Relaxed structures from a DFT study of TiI4 adsorbed on Si-terminated C49-TiSi2(021) (axes a < c < b)

They can include metastable forms and reference structures, such as a clean host or a free molecule. Learned potentials proposed many of the starting structures, and made any amorphous part.

A slab (I4Si60Ti31), relaxed in rev-vdW-DF2 with the first 50 atoms held:
95
Lattice="11.7086 0 0 -1.6479 11.592 0 0 0 25" pbc="T T F"
Si 1.822 2.099 6
Si 10.859 4.418 6
Si 8.188 6.736 6
Si 5.517 9.055 6
Si 2.845 11.373 6
Si 8.806 2.053 6.371
Si 6.135 4.371 6.371
Si 3.464 6.689 6.371
Si 0.793 9.008 6.371
Si 9.83 11.326 6.371
Ti 7.108 0.096 7.026
Ti 4.437 2.414 7.026
Ti 1.766 4.732 7.026
Ti -0.906 7.051 7.026
Ti 8.132 9.369 7.026
Ti 11.299 2.226 7.299
Ti 8.627 4.544 7.299
Ti 5.956 6.863 7.299
Ti 3.285 9.181 7.299
Ti 0.614 11.499 7.299
Si 9.6 0.269 7.954
Si 6.929 2.587 7.954
Si 4.258 4.906 7.954
Si 1.586 7.224 7.954
Si -1.085 9.543 7.954
Si 4.876 0.222 8.325
Si 2.205 2.541 8.325
Si -0.466 4.859 8.325
Si 8.571 7.177 8.325
Si 5.9 9.496 8.325
Si 0.732 0.844 9.162
Si 9.77 3.162 9.162
Si 7.098 5.481 9.162
Si 4.427 7.799 9.162
Si 1.756 10.117 9.162
Si 7.717 0.797 9.533
Si 5.045 3.115 9.533
Si 2.374 5.434 9.533
Si -0.297 7.752 9.533
Si 8.74 10.07 9.533
Ti 3.347 1.158 10.188
Ti 0.676 3.477 10.188
Ti 9.713 5.795 10.188
Ti 7.042 8.114 10.188
Ti 4.371 10.432 10.188
Ti 10.209 0.97 10.46
Ti 7.538 3.289 10.46
Ti 4.866 5.607 10.46
Ti 2.195 7.926 10.46
Ti -0.476 10.244 10.46
Si 5.859 1.356 11.148
Si 3.187 3.658 11.13
Si 0.501 5.974 11.133
Si 9.536 8.295 11.133
Si 6.868 10.623 11.13
Si 1.156 1.298 11.478
Si 10.155 3.595 11.486
Si 7.481 5.922 11.485
Si 4.815 8.287 11.475
Si 2.168 10.595 11.511
Si 3.372 6.566 12.314
Si 0.696 8.902 12.32
Si 9.72 11.215 12.317
Si 8.75 2.001 12.565
Si 6.101 4.313 12.578
Si 4.944 11.095 12.75
Si 3.919 1.818 12.753
Si 1.269 4.154 12.766
Si 10.304 6.486 12.783
Si 7.625 8.796 12.769
Ti 11.34 2.158 13.274
Ti 8.672 4.554 13.323
Ti 5.881 6.906 13.265
Ti 3.237 9.104 13.321
Ti 0.54 11.443 13.323
Ti 3.758 4.34 13.618
Ti 1.148 6.707 13.605
Ti 10.161 9.028 13.615
Ti 7.462 11.286 13.614
Ti 6.393 1.979 13.686
Si 4.71 0.027 14.243
Si 2.08 2.407 14.257
Si 5.781 9.363 14.263
Si -0.453 4.843 14.375
Si 8.506 7.163 14.388
Si 3.59 6.751 14.626
Si 0.869 9.103 14.639
Si 9.866 11.466 14.629
Si 6.871 5.441 14.963
Si 9.874 2.999 15.081
I 7.812 0.816 15.971
I 5.003 3.184 15.989
Ti 7.773 3.622 16.387
I 10.26 3.306 17.771
I 7.278 5.733 18.025

A slab (I4Si60Ti31), relaxed in rev-vdW-DF2 with the first 50 atoms held:
95
Lattice="11.7086 0 0 -1.6479 11.592 0 0 0 25" pbc="T T F"
Si 1.822 2.099 6
Si 10.859 4.418 6
Si 8.188 6.736 6
Si 5.517 9.055 6
Si 2.845 11.373 6
Si 8.806 2.053 6.371
Si 6.135 4.371 6.371
Si 3.464 6.689 6.371
Si 0.793 9.008 6.371
Si 9.83 11.326 6.371
Ti 7.108 0.096 7.026
Ti 4.437 2.414 7.026
Ti 1.766 4.732 7.026
Ti -0.906 7.051 7.026
Ti 8.132 9.369 7.026
Ti 11.299 2.226 7.299
Ti 8.627 4.544 7.299
Ti 5.956 6.863 7.299
Ti 3.285 9.181 7.299
Ti 0.614 11.499 7.299
Si 9.6 0.269 7.954
Si 6.929 2.587 7.954
Si 4.258 4.906 7.954
Si 1.586 7.224 7.954
Si -1.085 9.543 7.954
Si 4.876 0.222 8.325
Si 2.205 2.541 8.325
Si -0.466 4.859 8.325
Si 8.571 7.177 8.325
Si 5.9 9.496 8.325
Si 0.732 0.844 9.162
Si 9.77 3.162 9.162
Si 7.098 5.481 9.162
Si 4.427 7.799 9.162
Si 1.756 10.117 9.162
Si 7.717 0.797 9.533
Si 5.045 3.115 9.533
Si 2.374 5.434 9.533
Si -0.297 7.752 9.533
Si 8.74 10.07 9.533
Ti 3.347 1.158 10.188
Ti 0.676 3.477 10.188
Ti 9.713 5.795 10.188
Ti 7.042 8.114 10.188
Ti 4.371 10.432 10.188
Ti 10.209 0.97 10.46
Ti 7.538 3.289 10.46
Ti 4.866 5.607 10.46
Ti 2.195 7.926 10.46
Ti -0.476 10.244 10.46
Si 5.859 1.355 11.149
Si 3.187 3.658 11.13
Si 0.502 5.973 11.132
Si 9.537 8.293 11.132
Si 6.868 10.624 11.129
Si 1.159 1.297 11.476
Si 10.154 3.599 11.487
Si 7.477 5.922 11.487
Si 4.815 8.285 11.476
Si 2.169 10.594 11.511
Si 3.371 6.566 12.315
Si 0.699 8.9 12.32
Si 9.721 11.216 12.315
Si 8.755 2.006 12.574
Si 6.098 4.313 12.575
Si 3.921 1.819 12.752
Si 1.27 4.152 12.765
Si 10.308 6.481 12.781
Si 7.626 8.796 12.766
Si 4.944 11.093 12.751
Ti 11.346 2.157 13.27
Ti 8.651 4.567 13.332
Ti 5.881 6.901 13.268
Ti 3.238 9.103 13.323
Ti 0.542 11.442 13.323
Ti 3.757 4.34 13.615
Ti 1.145 6.701 13.609
Ti 10.166 9.031 13.611
Ti 7.463 11.285 13.614
Ti 6.399 1.978 13.684
Si 4.708 0.028 14.242
Si 2.084 2.407 14.259
Si 5.784 9.358 14.26
Si -0.46 4.822 14.378
Si 8.528 7.175 14.38
Si 3.594 6.748 14.627
Si 0.872 9.1 14.639
Si 9.869 11.463 14.627
Si 9.835 2.966 15.038
Si 6.888 5.506 15.024
I 7.806 0.794 15.972
I 5.025 3.201 15.975
Ti 7.796 3.595 16.363
I 10.171 3.357 17.835
I 7.258 5.89 17.853

A slab (I4Si60Ti31), relaxed in rev-vdW-DF2 with the first 50 atoms held:
95
Lattice="11.7086 0 0 -1.6479 11.592 0 0 0 25" pbc="T T F"
Si 1.822 2.099 6
Si 10.859 4.418 6
Si 8.188 6.736 6
Si 5.517 9.055 6
Si 2.845 11.373 6
Si 8.806 2.053 6.371
Si 6.135 4.371 6.371
Si 3.464 6.689 6.371
Si 0.793 9.008 6.371
Si 9.83 11.326 6.371
Ti 7.108 0.096 7.026
Ti 4.437 2.414 7.026
Ti 1.766 4.732 7.026
Ti -0.906 7.051 7.026
Ti 8.132 9.369 7.026
Ti 11.299 2.226 7.299
Ti 8.627 4.544 7.299
Ti 5.956 6.863 7.299
Ti 3.285 9.181 7.299
Ti 0.614 11.499 7.299
Si 9.6 0.269 7.954
Si 6.929 2.587 7.954
Si 4.258 4.906 7.954
Si 1.586 7.224 7.954
Si -1.085 9.543 7.954
Si 4.876 0.222 8.325
Si 2.205 2.541 8.325
Si -0.466 4.859 8.325
Si 8.571 7.177 8.325
Si 5.9 9.496 8.325
Si 0.732 0.844 9.162
Si 9.77 3.162 9.162
Si 7.098 5.481 9.162
Si 4.427 7.799 9.162
Si 1.756 10.117 9.162
Si 7.717 0.797 9.533
Si 5.045 3.115 9.533
Si 2.374 5.434 9.533
Si -0.297 7.752 9.533
Si 8.74 10.07 9.533
Ti 3.347 1.158 10.188
Ti 0.676 3.477 10.188
Ti 9.713 5.795 10.188
Ti 7.042 8.114 10.188
Ti 4.371 10.432 10.188
Ti 10.209 0.97 10.46
Ti 7.538 3.289 10.46
Ti 4.866 5.607 10.46
Ti 2.195 7.926 10.46
Ti -0.476 10.244 10.46
Si 5.844 1.34 11.135
Si 3.173 3.656 11.124
Si 0.503 5.986 11.142
Si 9.558 8.293 11.134
Si 6.862 10.601 11.152
Si 1.124 1.334 11.48
Si 10.192 3.638 11.514
Si 7.516 5.948 11.498
Si 4.821 8.248 11.48
Si 2.137 10.564 11.496
Si 8.722 1.943 12.317
Si 6.037 4.255 12.309
Si 3.343 6.582 12.35
Si 9.745 11.204 12.322
Si 0.742 8.954 12.541
Si 3.93 1.851 12.788
Si 1.268 4.148 12.782
Si 10.286 6.446 12.778
Si 7.681 8.771 12.789
Si 4.959 11.126 12.818
Ti 11.268 2.159 13.328
Ti 8.573 4.478 13.322
Ti 5.929 6.803 13.286
Ti 3.294 9.139 13.315
Ti 0.544 11.553 13.291
Ti 6.478 2.068 13.607
Ti 3.801 4.387 13.587
Ti 1.097 6.642 13.639
Ti 10.134 8.966 13.643
Ti 7.514 11.327 13.589
Si 5.807 9.312 14.246
Si 2.135 2.493 14.34
Si -0.573 4.679 14.286
Si 8.432 7.027 14.303
Si 4.843 0.234 14.396
Si 8.905 2.129 14.633
Si 6.212 4.482 14.626
Si 9.961 11.394 14.635
Si 3.606 6.823 14.68
Si 1.59 10.178 15.062
I -0.178 7.784 15.942
Ti 2.62 8.246 16.477
I 5.318 9.262 16.861
I 1.899 10.64 17.777
I 2.599 6.352 18.269

A slab (I4Si60Ti31), relaxed in rev-vdW-DF2 with the first 50 atoms held:
95
Lattice="11.7086 0 0 -1.6479 11.592 0 0 0 25" pbc="T T F"
Si 1.822 2.099 6
Si 10.859 4.418 6
Si 8.188 6.736 6
Si 5.517 9.055 6
Si 2.845 11.373 6
Si 8.806 2.053 6.371
Si 6.135 4.371 6.371
Si 3.464 6.689 6.371
Si 0.793 9.008 6.371
Si 9.83 11.326 6.371
Ti 7.108 0.096 7.026
Ti 4.437 2.414 7.026
Ti 1.766 4.732 7.026
Ti -0.906 7.051 7.026
Ti 8.132 9.369 7.026
Ti 11.299 2.226 7.299
Ti 8.627 4.544 7.299
Ti 5.956 6.863 7.299
Ti 3.285 9.181 7.299
Ti 0.614 11.499 7.299
Si 9.6 0.269 7.954
Si 6.929 2.587 7.954
Si 4.258 4.906 7.954
Si 1.586 7.224 7.954
Si -1.085 9.543 7.954
Si 4.876 0.222 8.325
Si 2.205 2.541 8.325
Si -0.466 4.859 8.325
Si 8.571 7.177 8.325
Si 5.9 9.496 8.325
Si 0.732 0.844 9.162
Si 9.77 3.162 9.162
Si 7.098 5.481 9.162
Si 4.427 7.799 9.162
Si 1.756 10.117 9.162
Si 7.717 0.797 9.533
Si 5.045 3.115 9.533
Si 2.374 5.434 9.533
Si -0.297 7.752 9.533
Si 8.74 10.07 9.533
Ti 3.347 1.158 10.188
Ti 0.676 3.477 10.188
Ti 9.713 5.795 10.188
Ti 7.042 8.114 10.188
Ti 4.371 10.432 10.188
Ti 10.209 0.97 10.46
Ti 7.538 3.289 10.46
Ti 4.866 5.607 10.46
Ti 2.195 7.926 10.46
Ti -0.476 10.244 10.46
Si 5.858 1.33 11.128
Si 3.182 3.663 11.143
Si 0.495 5.989 11.109
Si 9.539 8.291 11.134
Si 6.863 10.601 11.133
Si 1.085 1.29 11.47
Si 10.162 3.615 11.492
Si 7.491 5.954 11.513
Si 4.845 8.235 11.494
Si 2.157 10.563 11.488
Si 8.704 1.927 12.326
Si 6.025 4.253 12.332
Si 3.339 6.542 12.304
Si 9.709 11.178 12.32
Si 0.731 8.976 12.504
Si 3.991 1.815 12.785
Si 1.243 4.223 12.815
Si 10.262 6.452 12.77
Si 7.604 8.767 12.783
Si 4.969 11.086 12.797
Ti 11.232 2.175 13.341
Ti 8.572 4.477 13.322
Ti 3.346 9.088 13.309
Ti 0.53 11.51 13.284
Ti 5.86 6.794 13.359
Ti 6.484 2.047 13.607
Ti 3.795 4.372 13.64
Ti 1.075 6.725 13.559
Ti 10.116 8.947 13.618
Ti 7.49 11.31 13.611
Si 2.012 2.33 14.088
Si -0.633 4.687 14.326
Si 8.398 7.034 14.301
Si 4.83 0.106 14.406
Si 5.85 9.385 14.356
Si 6.26 4.477 14.642
Si 9.932 11.376 14.632
Si 8.9 2.135 14.651
Si 3.418 6.802 14.704
Si 1.547 9.848 14.875
Ti 1.431 5.241 15.879
I -0.163 7.879 15.928
I 3.216 3.158 16.288
I 3.211 6.838 17.456
I -0.219 4.452 17.841

A slab (I4Si60Ti31), relaxed in rev-vdW-DF2 with the first 50 atoms held:
95
Lattice="11.7086 0 0 -1.6479 11.592 0 0 0 25" pbc="T T F"
Si 1.822 2.099 6
Si 10.859 4.418 6
Si 8.188 6.736 6
Si 5.517 9.055 6
Si 2.845 11.373 6
Si 8.806 2.053 6.371
Si 6.135 4.371 6.371
Si 3.464 6.689 6.371
Si 0.793 9.008 6.371
Si 9.83 11.326 6.371
Ti 7.108 0.096 7.026
Ti 4.437 2.414 7.026
Ti 1.766 4.732 7.026
Ti -0.906 7.051 7.026
Ti 8.132 9.369 7.026
Ti 11.299 2.226 7.299
Ti 8.627 4.544 7.299
Ti 5.956 6.863 7.299
Ti 3.285 9.181 7.299
Ti 0.614 11.499 7.299
Si 9.6 0.269 7.954
Si 6.929 2.587 7.954
Si 4.258 4.906 7.954
Si 1.586 7.224 7.954
Si -1.085 9.543 7.954
Si 4.876 0.222 8.325
Si 2.205 2.541 8.325
Si -0.466 4.859 8.325
Si 8.571 7.177 8.325
Si 5.9 9.496 8.325
Si 0.732 0.844 9.162
Si 9.77 3.162 9.162
Si 7.098 5.481 9.162
Si 4.427 7.799 9.162
Si 1.756 10.117 9.162
Si 7.717 0.797 9.533
Si 5.045 3.115 9.533
Si 2.374 5.434 9.533
Si -0.297 7.752 9.533
Si 8.74 10.07 9.533
Ti 3.347 1.158 10.188
Ti 0.676 3.477 10.188
Ti 9.713 5.795 10.188
Ti 7.042 8.114 10.188
Ti 4.371 10.432 10.188
Ti 10.209 0.97 10.46
Ti 7.538 3.289 10.46
Ti 4.866 5.607 10.46
Ti 2.195 7.926 10.46
Ti -0.476 10.244 10.46
Si 5.851 1.337 11.106
Si 3.15 3.655 11.144
Si 0.504 5.952 11.143
Si 9.538 8.3 11.106
Si 6.872 10.617 11.154
Si 1.118 1.329 11.527
Si 10.196 3.613 11.528
Si 7.517 5.949 11.501
Si 4.804 8.233 11.492
Si 2.162 10.598 11.5
Si 8.731 1.92 12.339
Si 6.047 4.256 12.322
Si 3.345 6.552 12.32
Si 0.691 8.904 12.322
Si 9.709 11.233 12.342
Si 3.975 1.823 12.718
Si 10.282 6.509 12.719
Si 7.664 8.757 12.816
Si 4.919 11.138 12.816
Si 1.25 4.139 12.857
Ti 8.601 4.506 13.333
Ti 5.916 6.763 13.321
Ti 3.191 9.128 13.32
Ti 0.583 11.468 13.33
Ti 11.259 2.185 13.502
Ti 6.457 2.056 13.568
Ti 3.804 4.35 13.611
Ti 1.1 6.697 13.611
Ti 10.165 8.998 13.568
Ti 7.468 11.304 13.669
Si 5.661 9.222 14.111
Si 2.246 2.364 14.335
Si -0.646 4.878 14.336
Si 4.75 0.181 14.367
Si 8.548 7.046 14.367
Si 6.234 4.46 14.648
Si 3.533 6.769 14.631
Si 0.868 9.118 14.649
Si 8.811 2.233 14.673
Si 10.018 11.362 14.671
I 6.544 10.246 16.345
Ti 10.143 0.873 16.388
I 0.229 2.939 16.476
I 8.379 2.264 17.864
I 10.056 10.923 17.921
